Relaxed structures from a DFT study of the reaction Al(CH3)3(g) → Al(CH3)2* + CH3* (dissociative adsorption; Al(CH3)2 goes to the C atom and CH3 to the Si atom) at an atom of a step's edge and the lower terrace's nearest (bare C and bare Si) on otherwise H-covered 4H-SiC(0001) with bilayer steps

They can include metastable forms and reference structures, such as a clean host or a free molecule. Learned potentials proposed many of the starting structures, and made any amorphous part.

A slab (80 C, 62 H and 80 Si atoms), relaxed in r2SCAN+rVV10 with the first 96 atoms held:
222
Lattice="12.2996 0 0 0 21.3035 0 0 0 25" pbc="T T F"
H 0 1.775 6
H 3.075 1.775 6
H 6.15 1.775 6
H 9.225 1.775 6
H 1.537 4.438 6
H 4.612 4.438 6
H 7.687 4.438 6
H 10.762 4.438 6
H 0 7.101 6
H 3.075 7.101 6
H 6.15 7.101 6
H 9.225 7.101 6
H 1.537 9.764 6
H 4.612 9.764 6
H 7.687 9.764 6
H 10.762 9.764 6
H 0 12.427 6
H 3.075 12.427 6
H 6.15 12.427 6
H 9.225 12.427 6
H 1.537 15.09 6
H 4.612 15.09 6
H 7.687 15.09 6
H 10.762 15.09 6
H 0 17.753 6
H 3.075 17.753 6
H 6.15 17.753 6
H 9.225 17.753 6
H 1.537 20.416 6
H 4.612 20.416 6
H 7.687 20.416 6
H 10.762 20.416 6
C 0 1.775 7.08
C 3.075 1.775 7.08
C 6.15 1.775 7.08
C 9.225 1.775 7.08
C 1.537 4.438 7.08
C 4.612 4.438 7.08
C 7.687 4.438 7.08
C 10.762 4.438 7.08
C 0 7.101 7.08
C 3.075 7.101 7.08
C 6.15 7.101 7.08
C 9.225 7.101 7.08
C 1.537 9.764 7.08
C 4.612 9.764 7.08
C 7.687 9.764 7.08
C 10.762 9.764 7.08
C 0 12.427 7.08
C 3.075 12.427 7.08
C 6.15 12.427 7.08
C 9.225 12.427 7.08
C 1.537 15.09 7.08
C 4.612 15.09 7.08
C 7.687 15.09 7.08
C 10.762 15.09 7.08
C 0 17.753 7.08
C 3.075 17.753 7.08
C 6.15 17.753 7.08
C 9.225 17.753 7.08
C 1.537 20.416 7.08
C 4.612 20.416 7.08
C 7.687 20.416 7.08
C 10.762 20.416 7.08
Si 0 0 7.707
Si 3.075 0 7.707
Si 6.15 0 7.707
Si 9.225 0 7.707
Si 1.537 2.663 7.707
Si 4.612 2.663 7.707
Si 7.687 2.663 7.707
Si 10.762 2.663 7.707
Si 0 5.326 7.707
Si 3.075 5.326 7.707
Si 6.15 5.326 7.707
Si 9.225 5.326 7.707
Si 1.537 7.989 7.707
Si 4.612 7.989 7.707
Si 7.687 7.989 7.707
Si 10.762 7.989 7.707
Si 0 10.652 7.707
Si 3.075 10.652 7.707
Si 6.15 10.652 7.707
Si 9.225 10.652 7.707
Si 1.537 13.315 7.707
Si 4.612 13.315 7.707
Si 7.687 13.315 7.707
Si 10.762 13.315 7.707
Si 0 15.978 7.707
Si 3.075 15.978 7.707
Si 6.15 15.978 7.707
Si 9.225 15.978 7.707
Si 1.537 18.641 7.707
Si 4.612 18.641 7.707
Si 7.687 18.641 7.707
Si 10.762 18.641 7.707
C 0 0.007 9.546
C 3.075 0.008 9.546
C 6.15 0.008 9.546
C 9.225 0.007 9.546
C 1.537 2.651 9.578
C 4.612 2.652 9.579
C 7.687 2.651 9.578
C 10.762 2.65 9.578
C -0.001 5.298 9.601
C 3.074 5.3 9.603
C 6.15 5.299 9.602
C 9.224 5.298 9.601
C 1.536 7.968 9.603
C 4.613 7.964 9.597
C 7.687 7.97 9.603
C 10.762 7.969 9.603
C 0 10.645 9.609
C 3.071 10.633 9.601
C 6.151 10.647 9.606
C 9.224 10.645 9.608
C 1.538 13.32 9.605
C 4.619 13.322 9.602
C 7.688 13.321 9.595
C 10.763 13.321 9.595
C 0.001 15.994 9.6
C 3.076 15.994 9.601
C 6.15 15.995 9.6
C 9.225 15.995 9.6
C 1.538 18.677 9.649
C 4.613 18.677 9.649
C 7.687 18.677 9.649
C 10.762 18.677 9.649
Si 0 1.758 10.172
Si 3.075 1.758 10.172
Si 6.149 1.758 10.172
Si 9.224 1.757 10.172
Si 1.537 4.402 10.231
Si 4.612 4.404 10.231
Si 7.687 4.402 10.231
Si 10.762 4.402 10.23
Si -0.001 7.067 10.235
Si 3.074 7.07 10.238
Si 6.15 7.069 10.238
Si 9.224 7.067 10.234
Si 1.534 9.742 10.246
Si 7.686 9.746 10.245
Si 10.761 9.745 10.244
Si 4.613 9.755 10.236
Si 3.083 12.414 10.191
Si 6.155 12.426 10.216
Si 9.225 12.429 10.206
Si 12.297 12.427 10.211
Si 1.539 15.103 10.22
Si 4.613 15.103 10.22
Si 7.688 15.1 10.214
Si 10.763 15.101 10.214
Si 0 17.772 10.245
Si 3.075 17.773 10.245
Si 6.15 17.772 10.245
Si 9.225 17.772 10.245
Si 1.538 20.498 10.258
Si 4.612 20.498 10.258
Si 7.687 20.498 10.258
Si 10.762 20.497 10.258
H 6.157 12.453 11.706
H 9.227 12.464 11.698
H 12.289 12.461 11.702
H 1.537 15.101 11.709
H 4.613 15.1 11.709
H 7.688 15.094 11.704
H 10.763 15.093 11.704
H 0 17.735 11.736
H 3.075 17.736 11.736
H 6.15 17.736 11.736
H 9.225 17.736 11.736
C -0.001 1.589 12.048
C 3.075 1.591 12.048
C 6.149 1.591 12.048
C 9.224 1.589 12.048
C 1.536 4.295 12.118
C 4.611 4.3 12.119
C 7.687 4.295 12.118
C 10.761 4.295 12.117
C 3.068 6.995 12.128
C 6.153 6.995 12.127
C 9.224 6.995 12.121
C 12.297 6.995 12.122
C 4.606 9.524 12.063
C 1.528 9.645 12.12
C 7.69 9.645 12.12
C 10.759 9.638 12.119
Si 1.537 0.522 12.347
Si 4.612 0.522 12.348
Si 7.686 0.522 12.347
Si 10.762 0.521 12.347
H 1.527 10.663 12.535
H 7.697 10.66 12.54
H 10.759 10.653 12.541
Si 3.074 3.367 12.72
Si 6.149 3.367 12.72
Si 9.224 3.365 12.72
Si 12.298 3.365 12.72
Si 1.532 6.087 12.738
Si 4.611 6.094 12.739
Si 7.69 6.087 12.738
Si 10.761 6.088 12.735
Si 3.064 8.791 12.759
Si 6.153 8.79 12.758
Si 9.223 8.772 12.75
Si 12.295 8.773 12.751
H 1.538 21.204 13.699
H 4.612 21.205 13.699
H 7.686 21.205 13.699
H 10.762 21.203 13.698
H 3.074 3.353 14.21
H 6.149 3.353 14.21
H 9.225 3.352 14.21
H 12.298 3.351 14.21
H 1.528 6.092 14.23
H 4.611 6.097 14.23
H 7.694 6.092 14.229
H 10.76 6.095 14.226
H 3.075 8.794 14.248
H 6.141 8.795 14.247
H 9.223 8.773 14.241
H 12.295 8.773 14.241

A molecule (1 Al, 3 C and 9 H atoms), relaxed in r2SCAN+rVV10:
13
pbc="F F F"
Al 0.003 -0.019 -0.002
C 0.005 -0.022 -1.956
H 0.031 1.009 -2.33
H 0.875 -0.525 -2.385
H -0.893 -0.476 -2.38
C 1.688 -0.032 0.985
H 2.018 0.997 1.175
H 1.602 -0.507 1.966
H 2.503 -0.519 0.444
C -1.691 0.034 0.968
H -2.041 -0.987 1.164
H -1.61 0.52 1.943
H -2.489 0.527 0.409

A slab (1 Al, 83 C, 71 H and 80 Si atoms), relaxed in r2SCAN+rVV10 with the first 96 atoms held:
235
Lattice="12.2996 0 0 0 21.3035 0 0 0 25" pbc="T T F"
H 0 1.775 6
H 3.075 1.775 6
H 6.15 1.775 6
H 9.225 1.775 6
H 1.537 4.438 6
H 4.612 4.438 6
H 7.687 4.438 6
H 10.762 4.438 6
H 0 7.101 6
H 3.075 7.101 6
H 6.15 7.101 6
H 9.225 7.101 6
H 1.537 9.764 6
H 4.612 9.764 6
H 7.687 9.764 6
H 10.762 9.764 6
H 0 12.427 6
H 3.075 12.427 6
H 6.15 12.427 6
H 9.225 12.427 6
H 1.537 15.09 6
H 4.612 15.09 6
H 7.687 15.09 6
H 10.762 15.09 6
H 0 17.753 6
H 3.075 17.753 6
H 6.15 17.753 6
H 9.225 17.753 6
H 1.537 20.416 6
H 4.612 20.416 6
H 7.687 20.416 6
H 10.762 20.416 6
C 0 1.775 7.08
C 3.075 1.775 7.08
C 6.15 1.775 7.08
C 9.225 1.775 7.08
C 1.537 4.438 7.08
C 4.612 4.438 7.08
C 7.687 4.438 7.08
C 10.762 4.438 7.08
C 0 7.101 7.08
C 3.075 7.101 7.08
C 6.15 7.101 7.08
C 9.225 7.101 7.08
C 1.537 9.764 7.08
C 4.612 9.764 7.08
C 7.687 9.764 7.08
C 10.762 9.764 7.08
C 0 12.427 7.08
C 3.075 12.427 7.08
C 6.15 12.427 7.08
C 9.225 12.427 7.08
C 1.537 15.09 7.08
C 4.612 15.09 7.08
C 7.687 15.09 7.08
C 10.762 15.09 7.08
C 0 17.753 7.08
C 3.075 17.753 7.08
C 6.15 17.753 7.08
C 9.225 17.753 7.08
C 1.537 20.416 7.08
C 4.612 20.416 7.08
C 7.687 20.416 7.08
C 10.762 20.416 7.08
Si 0 0 7.707
Si 3.075 0 7.707
Si 6.15 0 7.707
Si 9.225 0 7.707
Si 1.537 2.663 7.707
Si 4.612 2.663 7.707
Si 7.687 2.663 7.707
Si 10.762 2.663 7.707
Si 0 5.326 7.707
Si 3.075 5.326 7.707
Si 6.15 5.326 7.707
Si 9.225 5.326 7.707
Si 1.537 7.989 7.707
Si 4.612 7.989 7.707
Si 7.687 7.989 7.707
Si 10.762 7.989 7.707
Si 0 10.652 7.707
Si 3.075 10.652 7.707
Si 6.15 10.652 7.707
Si 9.225 10.652 7.707
Si 1.537 13.315 7.707
Si 4.612 13.315 7.707
Si 7.687 13.315 7.707
Si 10.762 13.315 7.707
Si 0 15.978 7.707
Si 3.075 15.978 7.707
Si 6.15 15.978 7.707
Si 9.225 15.978 7.707
Si 1.537 18.641 7.707
Si 4.612 18.641 7.707
Si 7.687 18.641 7.707
Si 10.762 18.641 7.707
C 0 0.003 9.545
C 3.075 0.003 9.546
C 6.15 0.004 9.546
C 9.224 0.005 9.545
C 1.537 2.645 9.577
C 4.612 2.645 9.578
C 7.686 2.647 9.578
C 10.762 2.645 9.578
C -0.001 5.292 9.599
C 3.075 5.291 9.595
C 6.147 5.297 9.601
C 9.224 5.293 9.6
C 1.537 7.966 9.6
C 4.61 7.986 9.616
C 7.686 7.964 9.6
C 10.761 7.965 9.603
C 0 10.643 9.612
C 6.148 10.644 9.615
C 9.224 10.642 9.609
C 3.074 10.661 9.635
C 1.537 13.329 9.599
C 4.618 13.329 9.586
C 7.695 13.325 9.587
C 10.763 13.32 9.597
C 3.075 15.997 9.6
C 6.156 15.999 9.595
C 9.225 15.995 9.601
C 12.292 16.001 9.592
C 1.537 18.676 9.649
C 4.613 18.676 9.649
C 7.688 18.677 9.649
C 10.761 18.677 9.649
Si 0 1.753 10.172
Si 3.075 1.753 10.171
Si 6.149 1.753 10.172
Si 9.224 1.754 10.172
Si 1.538 4.396 10.227
Si 4.611 4.396 10.228
Si 7.685 4.399 10.23
Si 10.761 4.396 10.229
Si -0.001 7.06 10.232
Si 3.077 7.061 10.225
Si 6.144 7.067 10.234
Si 9.223 7.062 10.233
Si 1.537 9.739 10.25
Si 7.685 9.739 10.241
Si 10.761 9.74 10.246
Si 0.001 12.427 10.205
Si 6.159 12.432 10.184
Si 9.225 12.426 10.205
Si 3.081 12.455 10.226
Si 1.526 15.115 10.2
Si 4.622 15.109 10.201
Si 7.689 15.101 10.212
Si 10.762 15.101 10.212
Si 3.075 17.774 10.244
Si 6.152 17.774 10.243
Si 9.225 17.772 10.245
Si 12.297 17.774 10.242
Si 4.61 9.77 10.312
Si 1.537 20.495 10.257
Si 4.612 20.495 10.257
Si 7.687 20.495 10.256
Si 10.761 20.496 10.256
H 0.003 12.46 11.699
H 6.181 12.484 11.667
H 9.217 12.462 11.698
H 4.644 15.122 11.691
H 7.682 15.087 11.703
H 10.769 15.096 11.703
H 1.49 15.157 11.689
H 3.076 17.735 11.736
H 6.151 17.733 11.735
H 9.225 17.736 11.736
H 12.298 17.731 11.734
C 3.074 1.58 12.047
C 6.149 1.581 12.048
C 9.223 1.58 12.048
C 12.298 1.579 12.047
C 1.535 4.28 12.113
C 4.611 4.281 12.114
C 7.686 4.285 12.117
C 10.759 4.281 12.116
C 3.07 6.963 12.098
C 6.147 6.978 12.123
C 9.222 6.98 12.121
C 12.293 6.968 12.117
C 1.527 9.589 12.124
C 7.683 9.614 12.11
C 10.76 9.621 12.121
C 3.154 12.692 12.099
C 4.603 9.681 12.205
Si 1.536 0.513 12.346
Si 4.612 0.513 12.346
Si 7.686 0.513 12.346
Si 10.761 0.513 12.346
H 4.208 12.819 12.393
H 2.681 13.626 12.406
H 7.682 10.625 12.533
H 1.473 10.587 12.568
H 10.766 10.631 12.555
Si 3.073 3.354 12.717
Si 6.148 3.356 12.718
Si 9.222 3.354 12.719
Si 12.297 3.354 12.718
Si 1.536 6.069 12.726
Si 4.606 6.071 12.727
Si 7.685 6.075 12.735
Si 10.757 6.069 12.733
Si 3.079 8.726 12.747
Si 6.138 8.756 12.738
Si 9.219 8.756 12.748
H 2.658 11.913 12.671
Si 12.288 8.734 12.75
Al 4.638 11.103 13.636
H 7.105 12.176 13.655
H 1.536 21.193 13.696
H 4.612 21.194 13.697
H 7.686 21.194 13.697
H 10.761 21.192 13.696
H 3.073 3.344 14.208
H 6.147 3.345 14.209
H 9.222 3.343 14.209
H 12.298 3.344 14.208
H 1.544 6.085 14.218
H 4.595 6.087 14.218
H 7.688 6.083 14.227
H 10.758 6.079 14.224
H 3.045 8.604 14.229
H 12.288 8.745 14.241
H 6.166 8.769 14.241
H 9.214 8.765 14.239
C 6.191 12.136 14.245
H 5.871 13.173 14.399
H 2.252 10.84 14.797
C 3.269 11.152 15.041
H 6.456 11.755 15.239
H 3.217 12.181 15.415
H 3.587 10.531 15.885

A slab (1 Al, 83 C, 71 H and 80 Si atoms), relaxed in r2SCAN+rVV10 with the first 96 atoms held:
235
Lattice="12.2996 0 0 0 21.3035 0 0 0 25" pbc="T T F"
H 0 1.775 6
H 3.075 1.775 6
H 6.15 1.775 6
H 9.225 1.775 6
H 1.537 4.438 6
H 4.612 4.438 6
H 7.687 4.438 6
H 10.762 4.438 6
H 0 7.101 6
H 3.075 7.101 6
H 6.15 7.101 6
H 9.225 7.101 6
H 1.537 9.764 6
H 4.612 9.764 6
H 7.687 9.764 6
H 10.762 9.764 6
H 0 12.427 6
H 3.075 12.427 6
H 6.15 12.427 6
H 9.225 12.427 6
H 1.537 15.09 6
H 4.612 15.09 6
H 7.687 15.09 6
H 10.762 15.09 6
H 0 17.753 6
H 3.075 17.753 6
H 6.15 17.753 6
H 9.225 17.753 6
H 1.537 20.416 6
H 4.612 20.416 6
H 7.687 20.416 6
H 10.762 20.416 6
C 0 1.775 7.08
C 3.075 1.775 7.08
C 6.15 1.775 7.08
C 9.225 1.775 7.08
C 1.537 4.438 7.08
C 4.612 4.438 7.08
C 7.687 4.438 7.08
C 10.762 4.438 7.08
C 0 7.101 7.08
C 3.075 7.101 7.08
C 6.15 7.101 7.08
C 9.225 7.101 7.08
C 1.537 9.764 7.08
C 4.612 9.764 7.08
C 7.687 9.764 7.08
C 10.762 9.764 7.08
C 0 12.427 7.08
C 3.075 12.427 7.08
C 6.15 12.427 7.08
C 9.225 12.427 7.08
C 1.537 15.09 7.08
C 4.612 15.09 7.08
C 7.687 15.09 7.08
C 10.762 15.09 7.08
C 0 17.753 7.08
C 3.075 17.753 7.08
C 6.15 17.753 7.08
C 9.225 17.753 7.08
C 1.537 20.416 7.08
C 4.612 20.416 7.08
C 7.687 20.416 7.08
C 10.762 20.416 7.08
Si 0 0 7.707
Si 3.075 0 7.707
Si 6.15 0 7.707
Si 9.225 0 7.707
Si 1.537 2.663 7.707
Si 4.612 2.663 7.707
Si 7.687 2.663 7.707
Si 10.762 2.663 7.707
Si 0 5.326 7.707
Si 3.075 5.326 7.707
Si 6.15 5.326 7.707
Si 9.225 5.326 7.707
Si 1.537 7.989 7.707
Si 4.612 7.989 7.707
Si 7.687 7.989 7.707
Si 10.762 7.989 7.707
Si 0 10.652 7.707
Si 3.075 10.652 7.707
Si 6.15 10.652 7.707
Si 9.225 10.652 7.707
Si 1.537 13.315 7.707
Si 4.612 13.315 7.707
Si 7.687 13.315 7.707
Si 10.762 13.315 7.707
Si 0 15.978 7.707
Si 3.075 15.978 7.707
Si 6.15 15.978 7.707
Si 9.225 15.978 7.707
Si 1.537 18.641 7.707
Si 4.612 18.641 7.707
Si 7.687 18.641 7.707
Si 10.762 18.641 7.707
C 0 0.007 9.546
C 3.075 0.008 9.546
C 6.15 0.008 9.546
C 9.225 0.007 9.546
C 1.537 2.651 9.579
C 4.612 2.652 9.579
C 7.687 2.651 9.579
C 10.762 2.65 9.578
C -0.001 5.298 9.601
C 3.074 5.3 9.603
C 6.15 5.299 9.602
C 9.225 5.298 9.601
C 1.536 7.968 9.603
C 4.613 7.965 9.598
C 7.687 7.97 9.603
C 10.762 7.969 9.603
C 0 10.645 9.609
C 3.071 10.632 9.601
C 6.151 10.647 9.605
C 9.224 10.645 9.608
C 1.537 13.32 9.605
C 4.619 13.322 9.601
C 7.688 13.321 9.595
C 10.763 13.321 9.595
C 0.001 15.994 9.6
C 3.076 15.994 9.601
C 6.15 15.995 9.601
C 9.225 15.995 9.6
C 1.538 18.677 9.65
C 4.613 18.678 9.65
C 7.687 18.677 9.65
C 10.762 18.677 9.649
Si 0 1.758 10.172
Si 3.075 1.758 10.172
Si 6.15 1.758 10.172
Si 9.225 1.757 10.172
Si 1.537 4.403 10.231
Si 4.612 4.404 10.232
Si 7.687 4.402 10.231
Si 10.762 4.402 10.23
Si -0.001 7.067 10.235
Si 3.074 7.07 10.238
Si 6.15 7.069 10.235
Si 9.224 7.068 10.234
Si 1.533 9.741 10.245
Si 7.687 9.745 10.243
Si 10.761 9.745 10.245
Si 4.613 9.757 10.236
Si 3.083 12.414 10.186
Si 6.154 12.426 10.214
Si 9.225 12.429 10.207
Si 12.297 12.427 10.213
Si 1.539 15.103 10.221
Si 4.613 15.103 10.22
Si 7.688 15.1 10.215
Si 10.763 15.1 10.215
Si 0 17.772 10.245
Si 3.075 17.772 10.245
Si 6.15 17.772 10.245
Si 9.225 17.772 10.245
Si 1.538 20.498 10.258
Si 4.612 20.498 10.258
Si 7.687 20.498 10.258
Si 10.762 20.497 10.258
H 6.149 12.451 11.703
H 9.224 12.463 11.699
H 12.292 12.461 11.704
H 1.538 15.099 11.711
H 4.613 15.095 11.71
H 7.687 15.092 11.706
H 10.763 15.093 11.705
H 0 17.736 11.736
H 3.075 17.736 11.737
H 6.15 17.736 11.737
H 9.225 17.736 11.736
C 0 1.59 12.048
C 3.075 1.591 12.048
C 6.149 1.591 12.048
C 9.225 1.589 12.048
C 1.536 4.297 12.118
C 4.611 4.3 12.12
C 7.687 4.296 12.118
C 10.762 4.296 12.118
C 3.069 6.997 12.128
C 6.153 6.993 12.124
C 9.225 6.995 12.122
C 12.297 6.996 12.123
C 4.609 9.528 12.066
C 1.528 9.647 12.118
C 7.691 9.644 12.117
C 10.76 9.64 12.12
Si 1.538 0.522 12.348
Si 4.612 0.523 12.348
Si 7.687 0.522 12.348
Si 10.762 0.521 12.347
H 1.531 10.665 12.532
H 7.694 10.658 12.542
H 10.758 10.655 12.543
Si -0.001 3.365 12.72
Si 3.074 3.368 12.721
Si 6.149 3.368 12.72
Si 9.225 3.365 12.72
Si 1.531 6.088 12.739
Si 4.611 6.094 12.739
Si 7.691 6.087 12.738
Si 10.761 6.088 12.736
Si 6.157 8.787 12.748
Si 3.062 8.793 12.755
Si 9.224 8.774 12.751
Si 12.296 8.775 12.752
H 3.415 12.283 13.288
H 1.538 21.205 13.699
H 4.612 21.206 13.699
H 7.686 21.205 13.699
H 10.762 21.204 13.699
H 6.726 12.341 13.913
H 3.074 3.354 14.211
H 6.15 3.354 14.211
H 9.225 3.352 14.21
H 12.298 3.352 14.21
H 1.529 6.094 14.23
H 4.613 6.102 14.23
H 7.692 6.095 14.229
H 10.761 6.095 14.227
H 0 8.777 14.242
H 3.083 8.798 14.246
H 6.132 8.786 14.24
H 9.219 8.775 14.242
C 3.276 12.188 14.37
H 2.302 11.727 14.554
H 3.219 13.213 14.758
C 6.594 11.869 14.89
H 7.343 11.08 15
Al 4.765 11.262 15.246
H 6.848 12.634 15.635
H 5.009 9.076 16.585
C 4.45 10.007 16.709
H 3.397 9.745 16.834
H 4.791 10.441 17.656
